Relaxed structures: Pm-3m Ti3AlC(100) on Pnma SrCaSi(001)

7 cells of Ti3AlC(100) on 3 of SrCaSi(001), with [012] along [1-10]; the film is strained by +1.5% and −3.5% in the plane and +0.9% along its normal. The learned potential PET-MAD placed the film on the substrate, for up to three pairs of terminations. DFT then relaxed up to 6 Å on each side of the interface, with the rest of the substrate held and the rest of the film rigid, and the same atoms of each slab alone.

The interface (21 Al, 21 C, 30 Ca, 30 Si, 30 Sr and 63 Ti atoms), relaxed in r2SCAN+rVV10:
195
Lattice="4.911 8.0662 0 -9.8219 8.0662 0 0 0 48" pbc="T T F"
Sr -1.227 3.732 7.073
Sr -6.138 11.798 7.073
Sr -1.227 11.798 7.073
Ca -8.601 7.08 7.9
Ca -3.69 7.08 7.9
Ca 1.221 7.08 7.9
Si -8.595 10.04 7.886
Si -3.684 10.04 7.886
Si 1.227 10.04 7.886
Ca -1.228 1.132 9.35
Ca -6.139 9.198 9.35
Ca -1.228 9.198 9.35
Si -6.144 6.144 9.504
Si -1.233 6.144 9.504
Si 3.678 6.144 9.504
Sr -3.684 3.935 10.283
Sr 1.227 3.935 10.283
Sr -3.684 12.001 10.283
Sr -8.592 7.945 11.565
Sr -3.681 7.945 11.565
Sr 1.23 7.945 11.565
Si -1.228 2.153 12.238
Si -6.139 10.219 12.238
Si -1.228 10.219 12.238
Ca -6.139 5.225 12.529
Ca -1.228 5.225 12.529
Ca -6.139 13.291 12.529
Ca 1.228 2.841 13.878
Ca -3.683 10.907 13.878
Ca 1.228 10.907 13.878
Si -3.683 5.913 14.17
Si 1.228 5.913 14.17
Si -3.683 13.979 14.17
Sr -6.139 8.239 14.837
Sr -1.228 8.239 14.837
Sr 3.683 8.239 14.837
Sr -1.228 4.206 16.123
Sr -6.139 12.272 16.123
Sr -1.228 12.272 16.123
Si -8.594 9.946 16.791
Si -3.683 9.946 16.791
Si 1.228 9.946 16.791
Ca -3.683 6.874 17.082
Ca 1.228 6.874 17.082
Ca -3.683 14.94 17.082
Ca -1.228 1.192 18.431
Ca -6.139 9.258 18.431
Ca -1.228 9.258 18.431
Si -6.139 6.186 18.722
Si -1.228 6.186 18.722
Si 3.683 6.186 18.722
Sr -3.683 3.86 19.39
Sr 1.228 3.86 19.39
Sr -3.683 11.926 19.39
Sr -8.594 7.893 20.676
Sr -3.683 7.893 20.676
Sr 1.228 7.893 20.676
Si -1.228 2.153 21.343
Si -6.139 10.219 21.343
Si -1.228 10.219 21.343
Ca -6.139 5.225 21.635
Ca -1.228 5.225 21.635
Ca -6.139 13.291 21.635
Ca 1.228 2.841 22.983
Ca -3.683 10.907 22.983
Ca 1.228 10.907 22.983
Si -3.683 5.913 23.275
Si 1.228 5.913 23.275
Si -3.683 13.979 23.275
Sr -0.884 8.281 23.996
Sr 3.569 8.182 24.113
Sr -6.328 8.322 24.067
Sr -1.07 4.117 25.01
Sr -6.135 12.47 25
Sr -1.275 12.477 25.197
Si 0.948 1.704 25.719
Si 1.115 9.962 25.921
Si -3.935 10.116 25.872
Ca -3.429 7.218 25.965
Ca -8.509 7.348 27.232
Ca 0.426 7.194 27.822
Ca -1.447 10.168 27.843
Ca -1.456 1.213 27.851
Sr -3.205 4.334 27.941
Sr 1.813 3.466 27.982
Ca -5.386 8.57 28.099
Sr -4.123 12.31 28.124
Si -6.101 5.453 28.44
Si 3.215 6.299 28.651
Si -2.442 7.525 28.853
Ti -4.284 6.386 30.315
C -1.137 1.231 30.389
C -1.84 10.452 30.395
Ti -4.999 15.571 30.445
C -3.223 4.61 30.52
Ti -7.076 6.866 30.5
C 0.281 6.96 30.471
C -5.372 8.127 30.541
C -7.488 11.496 30.495
C -3.945 13.822 30.504
Ti -1.474 5.772 30.578
Ti 2.072 8.042 30.601
Ti -0.765 8.702 30.619
Ti 1.313 5.213 30.651
Ti -3.561 9.256 30.657
Ti -0.141 11.646 30.713
Ti -5.761 12.742 30.744
Ti 0.592 2.33 30.859
Ti -2.21 2.893 30.943
Ti -6.394 9.845 30.919
Ti -2.886 12.133 30.947
Ti -1.111 1.051 32.653
Al -0.45 4.106 32.713
Ti -3.273 4.8 32.672
Al -6.05 5.26 32.721
Al 3.055 6.384 32.698
Ti 0.26 6.944 32.663
Al -2.519 7.534 32.67
Ti -5.288 7.99 32.679
Al -8.142 8.637 32.7
Al 0.961 9.812 32.685
Ti -1.821 10.341 32.661
Al -4.647 10.978 32.736
Ti -7.477 11.644 32.699
Ti -3.971 13.964 32.685
Ti 0.616 2.336 34.73
Ti -2.204 2.918 34.687
Ti -6.38 9.844 34.712
Ti -2.921 12.126 34.707
C -1.144 1.199 34.752
C -3.239 4.65 34.759
Ti 1.293 5.219 34.799
Ti -1.499 5.827 34.792
Ti -4.294 6.381 34.839
Ti -7.098 6.958 34.802
C 0.264 6.959 34.759
C -5.346 8.111 34.759
Ti 2.03 8.087 34.788
Ti -0.754 8.704 34.773
Ti -3.571 9.227 34.782
C -1.838 10.418 34.764
C -7.455 11.56 34.782
Ti -0.09 11.578 34.751
Ti -5.717 12.751 34.78
C -3.939 13.869 34.768
Ti -4.984 15.608 34.822
Ti -1.137 1.196 36.861
Al -0.437 4.077 36.85
Ti -3.241 4.653 36.861
Al -6.05 5.229 36.85
Al 3.071 6.382 36.85
Ti 0.266 6.957 36.861
Al -2.542 7.534 36.85
Ti -5.346 8.11 36.861
Al -8.154 8.686 36.85
Al 0.966 9.839 36.85
Ti -1.838 10.414 36.861
Al -4.647 10.991 36.85
Ti -7.451 11.567 36.861
Ti -3.943 13.871 36.861
C -1.139 1.195 38.947
Ti 0.615 2.346 38.93
Ti -2.187 2.926 38.949
C -3.244 4.652 38.947
Ti 1.321 5.231 38.949
Ti -1.49 5.803 38.93
Ti -4.292 6.383 38.949
Ti -7.102 6.955 38.93
C 0.264 6.957 38.947
C -5.349 8.109 38.947
Ti 2.018 8.107 38.93
Ti -0.784 8.688 38.949
Ti -3.594 9.26 38.93
Ti -6.396 9.84 38.949
C -1.841 10.414 38.947
C -7.454 11.566 38.947
Ti -0.087 11.564 38.93
Ti -2.889 12.145 38.949
Ti -5.699 12.717 38.93
C -3.946 13.871 38.947
Ti -4.993 15.602 38.949
Al -0.433 4.08 40.907
Al -6.046 5.232 40.907
Al 3.075 6.385 40.907
Al -2.538 7.537 40.907
Al -8.15 8.689 40.907
Al 0.97 9.842 40.907
Al -4.643 10.994 40.907
Ti -1.137 1.199 40.976
Ti -3.242 4.656 40.976
Ti 0.266 6.96 40.976
Ti -5.347 8.113 40.976
Ti -1.839 10.417 40.976
Ti -7.451 11.569 40.976
Ti -3.943 13.874 40.976

The strained slab of Pm-3m Ti3AlC(100) alone (21 Al, 21 C and 63 Ti atoms), relaxed in r2SCAN+rVV10:
105
Lattice="4.911 8.0662 0 -9.8219 8.0662 0 0 0 24" pbc="T T F"
C -1.141 1.21 6.688
C -3.246 4.666 6.688
C 0.262 6.971 6.688
C -5.351 8.123 6.688
C -1.843 10.428 6.688
C -7.455 11.58 6.688
C -3.948 13.885 6.688
Ti 0.612 2.362 7.005
Ti -2.194 2.938 7.016
Ti 1.314 5.242 7.016
Ti -1.492 5.819 7.005
Ti -4.298 6.395 7.016
Ti -7.105 6.971 7.005
Ti 2.016 8.124 7.005
Ti -0.791 8.699 7.016
Ti -3.597 9.276 7.005
Ti -6.403 9.852 7.016
Ti -0.089 11.581 7.005
Ti -2.895 12.156 7.016
Ti -5.702 12.733 7.005
Ti -5 15.613 7.016
Ti -1.141 1.21 8.955
Al -0.44 4.09 8.954
Ti -3.246 4.667 8.955
Al -6.053 5.242 8.954
Al 3.068 6.395 8.954
Ti 0.262 6.971 8.955
Al -2.545 7.547 8.954
Ti -5.351 8.123 8.955
Al -8.157 8.699 8.954
Al 0.963 9.852 8.954
Ti -1.843 10.428 8.955
Al -4.65 11.004 8.954
Ti -7.456 11.58 8.955
Ti -3.948 13.885 8.955
C -1.142 1.21 11.048
Ti 0.613 2.362 11.05
Ti -2.194 2.938 11.049
C -3.246 4.667 11.048
Ti 1.314 5.243 11.049
Ti -1.492 5.819 11.05
Ti -4.298 6.395 11.049
Ti -7.105 6.971 11.05
C 0.262 6.971 11.048
C -5.351 8.124 11.048
Ti 2.016 8.124 11.05
Ti -0.79 8.7 11.049
Ti -3.597 9.276 11.05
Ti -6.403 9.852 11.049
C -1.843 10.428 11.048
C -7.456 11.581 11.048
Ti -0.089 11.581 11.05
Ti -2.895 12.157 11.049
Ti -5.701 12.733 11.05
C -3.948 13.885 11.048
Ti -5 15.614 11.049
Ti -1.14 1.21 13.141
Al -0.44 4.091 13.13
Ti -3.244 4.667 13.141
Al -6.053 5.243 13.13
Al 3.067 6.396 13.13
Ti 0.263 6.971 13.141
Al -2.545 7.548 13.13
Ti -5.349 8.124 13.141
Al -8.158 8.7 13.13
Al 0.963 9.852 13.13
Ti -1.841 10.428 13.141
Al -4.65 11.005 13.13
Ti -7.454 11.581 13.141
Ti -3.946 13.885 13.141
C -1.143 1.209 15.227
Ti 0.612 2.36 15.21
Ti -2.19 2.94 15.229
C -3.247 4.666 15.227
Ti 1.318 5.245 15.229
Ti -1.493 5.817 15.21
Ti -4.295 6.397 15.229
Ti -7.105 6.969 15.21
C 0.261 6.971 15.227
C -5.352 8.123 15.227
Ti 2.015 8.121 15.21
Ti -0.787 8.702 15.229
Ti -3.598 9.274 15.21
Ti -6.4 9.854 15.229
C -1.844 10.428 15.227
C -7.457 11.58 15.227
Ti -0.09 11.578 15.21
Ti -2.892 12.159 15.229
Ti -5.702 12.73 15.21
C -3.949 13.885 15.227
Ti -4.996 15.616 15.229
Al -0.436 4.094 17.187
Al -6.049 5.246 17.187
Al 3.072 6.399 17.187
Al -2.541 7.551 17.187
Al -8.154 8.703 17.187
Al 0.967 9.855 17.187
Al -4.646 11.008 17.187
Ti -1.14 1.212 17.256
Ti -3.245 4.669 17.256
Ti 0.263 6.974 17.256
Ti -5.35 8.126 17.256
Ti -1.842 10.431 17.256
Ti -7.454 11.583 17.256
Ti -3.947 13.888 17.256

The interface (21 Al, 21 C, 30 Ca, 30 Si, 30 Sr and 63 Ti atoms), relaxed in r2SCAN+rVV10:
195
Lattice="4.911 8.0662 0 -9.8219 8.0662 0 0 0 48" pbc="T T F"
Sr -1.227 3.732 7.032
Sr -6.138 11.798 7.032
Sr -1.227 11.798 7.032
Si -8.595 10.04 7.846
Si -3.684 10.04 7.846
Si 1.227 10.04 7.846
Ca -8.601 7.08 7.859
Ca -3.69 7.08 7.859
Ca 1.221 7.08 7.859
Ca -1.228 1.132 9.309
Ca -6.139 9.198 9.309
Ca -1.228 9.198 9.309
Si -6.144 6.144 9.463
Si -1.233 6.144 9.463
Si 3.678 6.144 9.463
Sr -3.684 3.935 10.242
Sr 1.227 3.935 10.242
Sr -3.684 12.001 10.242
Sr -8.592 7.945 11.524
Sr -3.681 7.945 11.524
Sr 1.23 7.945 11.524
Si -1.228 2.153 12.197
Si -6.139 10.219 12.197
Si -1.228 10.219 12.197
Ca -6.139 5.225 12.489
Ca -1.228 5.225 12.489
Ca -6.139 13.291 12.489
Ca 1.228 2.841 13.837
Ca -3.683 10.907 13.837
Ca 1.228 10.907 13.837
Si -3.683 5.913 14.129
Si 1.228 5.913 14.129
Si -3.683 13.979 14.129
Sr -6.139 8.239 14.796
Sr -1.228 8.239 14.796
Sr 3.683 8.239 14.796
Sr -1.228 4.206 16.083
Sr -6.139 12.272 16.083
Sr -1.228 12.272 16.083
Si -8.594 9.946 16.75
Si -3.683 9.946 16.75
Si 1.228 9.946 16.75
Ca -3.683 6.874 17.041
Ca 1.228 6.874 17.041
Ca -3.683 14.94 17.041
Ca -1.228 1.192 18.39
Ca -6.139 9.258 18.39
Ca -1.228 9.258 18.39
Si -6.139 6.186 18.682
Si -1.228 6.186 18.682
Si 3.683 6.186 18.682
Sr -3.683 3.86 19.349
Sr 1.228 3.86 19.349
Sr -3.683 11.926 19.349
Sr -8.594 7.893 20.635
Sr -3.683 7.893 20.635
Sr 1.228 7.893 20.635
Si -1.228 2.153 21.302
Si -6.139 10.219 21.302
Si -1.228 10.219 21.302
Ca -6.139 5.225 21.594
Ca -1.228 5.225 21.594
Ca -6.139 13.291 21.594
Ca 1.228 2.841 22.943
Ca -3.683 10.907 22.943
Ca 1.228 10.907 22.943
Si -3.683 5.913 23.234
Si 1.228 5.913 23.234
Si -3.683 13.979 23.234
Sr -6.125 8.228 23.923
Sr 3.65 8.237 23.887
Sr -1.207 8.271 23.882
Sr -1.2 12.296 25.015
Sr -1.263 4.203 25.06
Sr -6.139 12.283 25.13
Si -3.672 9.902 25.713
Si 1.248 9.877 25.746
Si -8.663 9.878 25.788
Ca -3.644 7.015 26.225
Ca -3.699 15.049 26.236
Ca 1.183 7.043 26.421
Si -6.112 6.101 27.596
Ca 3.633 9.08 27.644
Ca -6.104 9.198 27.578
Ca -1.301 9.248 27.674
Sr 1.102 4.003 27.937
Sr -3.538 12.104 27.916
Sr -3.715 3.996 27.997
Si -6.138 14.021 28.042
Si -1.38 6.262 28.214
Ti -6.507 5.909 30.267
Al -4.611 14.463 30.347
Ti -1.1 4.689 30.445
Ti 2.452 6.85 30.363
Ti -3.151 7.937 30.395
Ti -5.495 11.567 30.439
Al -0.351 7.464 30.459
Ti -8.701 9.421 30.46
Ti 0.358 10.331 30.514
Al -2.399 10.847 30.528
Al -1.73 1.865 30.569
Al -5.942 8.747 30.638
Al -3.86 5.231 30.79
Al 1.708 4.057 30.855
Ti -3.521 12.726 32.34
C -6.674 5.794 32.407
Ti -7.769 7.5 32.403
Ti 4.207 8.093 32.434
C -1.052 4.647 32.521
Ti -4.946 6.981 32.544
C 2.451 6.954 32.461
C -3.171 8.095 32.47
Ti 1.4 8.669 32.52
Ti -1.383 9.195 32.53
C -8.774 9.254 32.516
Ti -4.172 9.857 32.532
C 0.346 10.4 32.543
C -5.263 11.566 32.495
Ti -0.752 12.106 32.532
Ti -6.278 13.325 32.526
Ti -0.029 2.905 32.643
Ti -2.809 3.478 32.606
Ti 0.675 5.849 32.579
Ti -2.089 6.383 32.562
Ti -7.003 10.385 32.654
Ti -6.721 5.789 34.549
Al -1.762 1.745 34.619
Al 1.758 4.085 34.611
Ti -1.074 4.662 34.608
Al -3.89 5.23 34.599
Ti 2.486 6.976 34.576
Al -0.346 7.531 34.624
Ti -3.147 8.123 34.582
Al -5.967 8.662 34.613
Ti -8.789 9.178 34.596
Ti 0.335 10.391 34.606
Al -2.46 10.989 34.59
Ti -5.221 11.594 34.588
Al -4.558 14.435 34.581
Ti -0.005 2.917 36.676
Ti -2.813 3.49 36.675
C -1.059 4.644 36.683
C -6.671 5.797 36.683
Ti 0.695 5.795 36.675
Ti -2.11 6.374 36.676
Ti -4.917 6.947 36.675
C 2.449 6.949 36.683
Ti -7.722 7.526 36.676
C -3.163 8.101 36.683
Ti 4.203 8.1 36.675
Ti 1.398 8.678 36.676
C -8.776 9.254 36.683
Ti -1.41 9.252 36.675
Ti -4.214 9.831 36.676
Ti -7.022 10.404 36.675
C 0.344 10.406 36.683
C -5.268 11.558 36.683
Ti -0.706 12.135 36.676
Ti -3.514 12.709 36.675
Ti -6.319 13.288 36.676
Al -1.76 1.764 38.785
Al 1.748 4.069 38.785
Ti -1.06 4.644 38.754
Al -3.865 5.221 38.785
Ti -6.672 5.797 38.754
Ti 2.448 6.949 38.754
Al -0.357 7.526 38.785
Ti -3.164 8.101 38.754
Al -5.97 8.678 38.785
Ti -8.777 9.254 38.754
Ti 0.343 10.406 38.754
Al -2.462 10.983 38.785
Ti -5.269 11.558 38.754
Al -4.566 14.44 38.785
Ti -0.006 2.914 40.69
Ti -2.812 3.492 40.715
Ti 0.696 5.797 40.715
Ti -2.111 6.371 40.69
Ti -4.917 6.949 40.715
Ti -7.723 7.523 40.69
Ti 4.204 8.102 40.715
Ti 1.397 8.676 40.69
Ti -1.409 9.254 40.715
Ti -4.215 9.828 40.69
Ti -7.022 10.406 40.715
Ti -0.708 12.133 40.69
Ti -3.514 12.711 40.715
Ti -6.32 13.285 40.69
C -1.057 4.645 40.998
C -6.67 5.797 40.998
C 2.45 6.949 40.998
C -3.162 8.102 40.998
C -8.775 9.254 40.998
C 0.346 10.406 40.998
C -5.267 11.559 40.998

The strained slab of Pm-3m Ti3AlC(100) alone (21 Al, 21 C and 63 Ti atoms), relaxed in r2SCAN+rVV10:
105
Lattice="4.911 8.0662 0 -9.8219 8.0662 0 0 0 24" pbc="T T F"
Ti -1.068 4.646 6.707
Ti -6.681 5.798 6.707
Ti 2.44 6.95 6.707
Ti -3.173 8.102 6.707
Ti -8.786 9.255 6.707
Ti 0.335 10.408 6.707
Ti -5.277 11.562 6.707
Al -1.77 1.765 6.802
Al 1.738 4.07 6.802
Al -3.874 5.222 6.803
Al -0.367 7.526 6.802
Al -5.979 8.679 6.802
Al -2.471 10.984 6.802
Al -4.576 14.441 6.802
Ti -0.015 2.917 8.762
Ti -2.823 3.493 8.777
C -1.069 4.645 8.763
C -6.682 5.798 8.764
Ti 0.685 5.798 8.778
Ti -2.12 6.374 8.764
Ti -4.927 6.95 8.778
C 2.439 6.95 8.763
Ti -7.733 7.527 8.762
C -3.174 8.102 8.763
Ti 4.193 8.102 8.777
Ti 1.387 8.679 8.762
C -8.786 9.254 8.763
Ti -1.42 9.254 8.777
Ti -4.225 9.831 8.761
Ti -7.032 10.406 8.777
C 0.334 10.407 8.764
C -5.278 11.559 8.763
Ti -0.717 12.136 8.762
Ti -3.524 12.711 8.777
Ti -6.33 13.288 8.763
Ti -1.068 4.644 10.843
Ti -6.681 5.797 10.843
Ti 2.44 6.95 10.843
Ti -3.173 8.103 10.843
Ti -8.785 9.255 10.843
Ti 0.335 10.407 10.843
Ti -5.277 11.559 10.843
Al -1.77 1.764 10.861
Al 1.738 4.069 10.861
Al -3.875 5.221 10.861
Al -0.367 7.526 10.861
Al -5.98 8.678 10.861
Al -2.472 10.983 10.861
Al -4.576 14.44 10.861
Ti -0.016 2.918 12.935
Ti -2.824 3.491 12.934
C -1.069 4.645 12.942
C -6.682 5.798 12.942
Ti 0.684 5.796 12.934
Ti -2.12 6.375 12.935
Ti -4.928 6.948 12.934
C 2.438 6.95 12.942
Ti -7.733 7.527 12.935
C -3.174 8.102 12.942
Ti 4.192 8.101 12.934
Ti 1.387 8.679 12.935
C -8.787 9.255 12.942
Ti -1.42 9.253 12.934
Ti -4.225 9.832 12.935
Ti -7.033 10.405 12.934
C 0.334 10.407 12.942
C -5.279 11.559 12.942
Ti -0.717 12.136 12.935
Ti -3.525 12.71 12.934
Ti -6.33 13.289 12.935
Al -1.771 1.765 15.044
Al 1.737 4.07 15.044
Ti -1.071 4.646 15.013
Al -3.876 5.222 15.044
Ti -6.683 5.798 15.013
Ti 2.437 6.95 15.013
Al -0.368 7.527 15.044
Ti -3.175 8.102 15.013
Al -5.98 8.679 15.044
Ti -8.788 9.255 15.013
Ti 0.333 10.407 15.013
Al -2.472 10.984 15.044
Ti -5.28 11.559 15.013
Al -4.577 14.441 15.044
Ti -0.017 2.915 16.949
Ti -2.121 6.372 16.949
Ti -7.734 7.524 16.949
Ti 1.386 8.677 16.949
Ti -4.226 9.829 16.949
Ti -0.718 12.134 16.949
Ti -6.331 13.286 16.949
Ti -2.823 3.493 16.973
Ti 0.685 5.798 16.973
Ti -4.928 6.95 16.973
Ti 4.193 8.103 16.973
Ti -1.42 9.255 16.973
Ti -7.032 10.407 16.973
Ti -3.525 12.712 16.973
C -1.068 4.646 17.257
C -6.681 5.798 17.257
C 2.44 6.95 17.257
C -3.173 8.103 17.257
C -8.786 9.255 17.257
C 0.335 10.407 17.257
C -5.278 11.559 17.257
